Relaxed surfaces of Zn3PdNa2Cl12 (P-31m)

Miller indices refer to the conventional cell with roughly a = 6.3 Å, c = 11.6 Å. A slab's termination, or an adsorbate's site, needn't be the most stable one. Unless it was free, the lattice is the bulk crystal's, which may come from another functional.

A (0001) slab (12 Cl, 2 Na, 1 Pd and 3 Zn atoms), relaxed in r2SCAN+rVV10 with the first 6 atoms held:
18
Lattice="6.3529 0 0 -3.1765 5.5018 0 0 0 23.4135" pbc="T T F"
Cl 2.124 0 10.073
Cl -1.062 1.839 10.073
Cl 2.115 3.663 10.073
Cl 4.499 0 13.125
Cl 0.927 1.606 13.125
Cl -2.249 3.896 13.125
Cl 4.24 0 7.448
Cl 1.057 1.83 7.448
Cl -2.12 3.672 7.448
Zn 0 0 8.769
Zn 3.176 1.834 8.76
Zn 0 3.668 8.76
Pd 0 0 14.543
Na 3.176 1.834 14.548
Na 0 3.668 14.548
Cl 1.849 0 15.965
Cl -0.924 1.601 15.965
Cl 2.252 3.901 15.965

A (10-12) slab (36 Cl, 6 Na, 3 Pd and 9 Zn atoms), relaxed in r2SCAN+rVV10:
54
Lattice="6.3529 0 0 0 16.022 0 0 0 27.1294" pbc="T T F"
Cl 2.185 10.047 7.133
Cl 4.249 0.873 7.291
Na 6.31 2.297 8.248
Cl 1.286 15.94 8.179
Zn 3.552 9.372 8.595
Cl 4.098 7.154 8.888
Cl 2.432 2.899 9.104
Cl 5.559 10.283 9.175
Pd 3.154 0.697 9.326
Cl 3.86 14.49 9.535
Cl 0.933 6.393 10.095
Zn 0.208 8.638 10.296
Na 0.004 15.027 10.411
Cl 5.036 1.46 10.483
Cl 2.342 9.405 10.818
Zn 3.195 7.099 11.044
Cl 2.051 0.526 11.392
Cl 4.243 4.942 11.438
Cl 1.016 12.665 11.465
Cl 5.289 8.122 12.179
Na 3.15 14.181 12.195
Zn 6.351 5.936 12.378
Cl 1.025 3.772 12.547
Cl 4.464 11.76 12.567
Cl 5.574 14.855 13.137
Cl 2.145 6.896 13.229
Zn 3.176 4.687 13.565
Pd 0 12.698 13.565
Cl 4.208 2.478 13.9
Cl 0.778 10.54 13.993
Cl 5.328 5.601 14.582
Cl 1.889 13.635 14.563
Zn 0.001 3.437 14.751
Na 3.203 11.214 14.934
Cl 1.064 1.251 14.95
Cl 2.11 4.431 15.692
Cl 4.301 8.847 15.737
Cl 5.337 12.73 15.665
Zn 3.158 2.274 16.086
Cl 4.011 15.99 16.312
Cl 1.317 7.913 16.646
Na 6.349 10.368 16.718
Zn 6.145 0.735 16.834
Cl 5.42 2.98 17.034
Cl 2.493 10.906 17.594
Pd 3.199 8.676 17.803
Cl 3.921 6.474 18.025
Cl 0.794 15.112 17.954
Cl 2.255 2.219 18.242
Zn 2.801 0.001 18.534
Na 0.043 7.076 18.882
Cl 5.067 9.455 18.951
Cl 2.104 8.5 19.838
Cl 4.168 15.348 19.996

A (10-10) slab (36 Cl, 6 Na, 3 Pd and 9 Zn atoms), relaxed in r2SCAN+rVV10:
54
Lattice="6.3529 0 0 0 11.6459 0 0 0 29.5018" pbc="T T F"
Na 0 5.823 7.083
Cl 4.084 4.452 7.31
Cl 2.269 7.193 7.31
Cl 1.858 1.068 7.53
Cl 4.495 10.578 7.53
Zn 0 0 8.138
Cl 1.304 4.429 8.98
Pd 3.176 5.823 8.964
Cl 5.049 7.217 8.98
Zn 3.176 0 9.303
Cl 5.246 1.451 9.59
Cl 1.107 10.195 9.59
Cl 4.078 4.448 10.622
Cl 2.275 7.198 10.622
Na 0 5.823 10.934
Cl 2.108 1.318 11.183
Cl 4.245 10.328 11.183
Zn 0 0 11.309
Na 3.176 5.823 12.795
Zn 3.176 0 12.967
Cl 5.298 1.348 13.014
Cl 1.055 10.298 13.014
Cl 0.9 4.423 13.112
Cl 5.453 7.223 13.112
Zn 0 0 14.751
Cl 2.147 1.343 14.751
Cl 4.464 4.452 14.751
Pd 0 5.823 14.751
Cl 1.888 7.194 14.751
Cl 4.206 10.303 14.751
Cl 0.9 4.423 16.39
Cl 5.453 7.223 16.39
Zn 3.176 0 16.535
Cl 5.298 1.348 16.488
Cl 1.055 10.298 16.488
Na 3.176 5.823 16.707
Zn 0 0 18.193
Cl 2.108 1.318 18.318
Cl 4.245 10.328 18.318
Na 0 5.823 18.568
Cl 4.078 4.448 18.88
Cl 2.275 7.198 18.88
Cl 5.246 1.451 19.912
Cl 1.107 10.195 19.912
Zn 3.176 0 20.199
Cl 1.304 4.429 20.522
Pd 3.176 5.823 20.538
Cl 5.049 7.217 20.522
Zn 0 0 21.363
Cl 1.858 1.068 21.972
Cl 4.495 10.578 21.972
Cl 4.084 4.452 22.192
Cl 2.269 7.193 22.192
Na 0 5.823 22.418

A (10-11) slab (36 Cl, 6 Na, 3 Pd and 9 Zn atoms), relaxed in r2SCAN+rVV10 with the first 21 atoms held:
54
Lattice="6.3529 0 0 3.1765 12.8801 0 0 0 29.8918" pbc="T T F"
Cl 4.104 12.829 12.385
Cl 5.3 9.384 12.533
Na 3.176 1.348 12.793
Cl 4.238 6.191 13.058
Cl 5.426 2.552 13.614
Zn 6.353 7.397 13.622
Cl 7.675 12.144 13.837
Cl 8.468 8.598 14.196
Pd 6.353 0.565 14.451
Cl 7.415 5.412 14.707
Cl 1.854 1.866 15.066
Zn 3.176 6.613 15.28
Cl 4.104 11.458 15.288
Cl 5.291 7.819 15.844
Na 6.353 12.661 16.109
Cl 4.229 4.626 16.37
Cl 5.426 1.18 16.518
Zn 6.353 5.83 16.939
Cl 7.28 10.479 17.359
Cl 2.124 7.034 17.507
Na 3.176 11.878 17.768
Cl 4.134 2.415 7.197
Na 6.368 3.825 7.569
Cl 7.661 8.714 8.239
Cl 2.322 4.899 8.338
Cl 1.316 1.714 8.644
Zn 3.166 9.493 9.218
Cl 5.02 10.736 9.172
Pd 3.196 2.947 9.259
Cl 5.074 4.181 9.893
Cl 4.295 7.563 9.918
Cl 4.069 0.972 10.18
Zn 6.339 8.994 10.3
Na 6.357 2.102 11.025
Cl 8.388 10.171 11.141
Cl 2.267 3.51 11.335
Cl 7.414 6.974 11.443
Zn 3.171 8.121 12.084
Cl 1.08 3.864 17.988
Zn 3.174 5.103 18.462
Cl 2.283 0.067 18.673
Cl 4.489 9.729 18.825
Cl 5.284 6.203 19.133
Cl 4.304 2.999 19.342
Pd 6.367 10.946 19.486
Zn 6.33 4.195 20.22
Cl 8.243 12.168 20.151
Cl 7.262 8.974 20.33
Cl 2.069 5.658 20.643
Na 3.206 10.009 21.166
Cl 1.282 2.473 21.329
Zn 3.163 3.664 21.27
Cl 5.448 11.389 21.577
Cl 5.004 4.42 22.285

A (0001) slab (24 Cl, 4 Na, 2 Pd and 6 Zn atoms), relaxed in r2SCAN+rVV10 with the first 18 atoms held:
36
Lattice="6.3529 0 0 -3.1765 5.5018 0 0 0 35.0594" pbc="T T F"
Cl 4.499 0 13.125
Cl 0.927 1.606 13.125
Cl -2.249 3.896 13.125
Pd 0 0 14.564
Na 3.176 1.834 14.564
Na 0 3.668 14.564
Cl 1.854 0 16.004
Cl -0.927 1.606 16.004
Cl 2.249 3.896 16.004
Cl 4.229 0 19.056
Cl 1.062 1.839 19.056
Cl -2.115 3.663 19.056
Zn 0 0 20.387
Zn 3.176 1.834 20.387
Zn 0 3.668 20.387
Cl 2.124 0 21.719
Cl -1.062 1.839 21.719
Cl 2.115 3.663 21.719
Cl 4.242 0 7.436
Cl 1.055 1.828 7.436
Cl -2.121 3.674 7.436
Zn 3.176 1.834 8.744
Zn 0 3.668 8.744
Zn 0 0 8.762
Cl 2.13 0 10.061
Cl -1.065 1.844 10.061
Cl 2.112 3.657 10.061
Cl 4.501 0 24.789
Cl 0.926 1.604 24.789
Cl -2.25 3.898 24.789
Pd 0 0 26.209
Na 3.176 1.834 26.209
Na 0 3.668 26.209
Cl 1.85 0 27.629
Cl -0.925 1.602 27.629
Cl 2.251 3.9 27.629
